Relaxed point defects in WB (Cmcm)

Each is one defect in a periodic cell, named by the atoms that it adds and removes. Nearby atoms may have rearranged, and its site needn't be the most stable one. Unless it was free, the lattice is the bulk crystal's, which may come from another functional.

One interstitial H atom (B20HW20), relaxed in r2SCAN with the lattice free:
41
Lattice="1.5826 -4.2553 6.1877 1.5826 4.2555 6.1878 -9.4908 -0.0001 -6.189" pbc="T T T"
B -7.937 0.52 -3.862
B -7.927 -0.514 -2.318
B -4.768 -0.511 -2.32
W -6.35 1.236 -2.331
W -6.339 -1.219 -0.771
B -7.917 0.52 -0.773
B -4.769 0.542 -0.775
W -7.934 3.033 -0.77
W -4.802 -3.056 0.778
H -3.182 -2.106 0.777
B -4.784 -0.457 0.776
B -1.579 -0.457 0.777
W -6.354 1.248 0.781
W -3.182 1.244 0.776
B -6.356 3.723 0.776
W -6.338 -1.223 2.323
W -0.024 -1.219 2.324
B -4.766 0.54 2.327
B -1.594 0.542 2.329
W -4.771 3.022 2.329
W -3.183 -1.193 2.37
W -1.598 -3.012 3.861
B -4.771 -0.506 3.877
B -1.595 -0.511 3.874
W -6.345 1.243 3.87
W -3.182 1.243 3.88
W -0.013 1.236 3.884
B -0.014 -3.716 5.414
W -3.189 -1.231 5.407
W -0.01 -1.234 5.413
B -4.771 0.52 5.415
B -1.6 0.48 5.407
W -1.598 3.062 5.372
W 1.573 -3.007 6.96
B -1.599 -0.531 6.964
B 1.575 -0.532 6.966
W 0.022 1.199 6.963
W -0.009 -1.231 8.521
B -1.598 0.479 8.522
B 1.573 0.52 8.514
B 1.573 -0.506 10.052
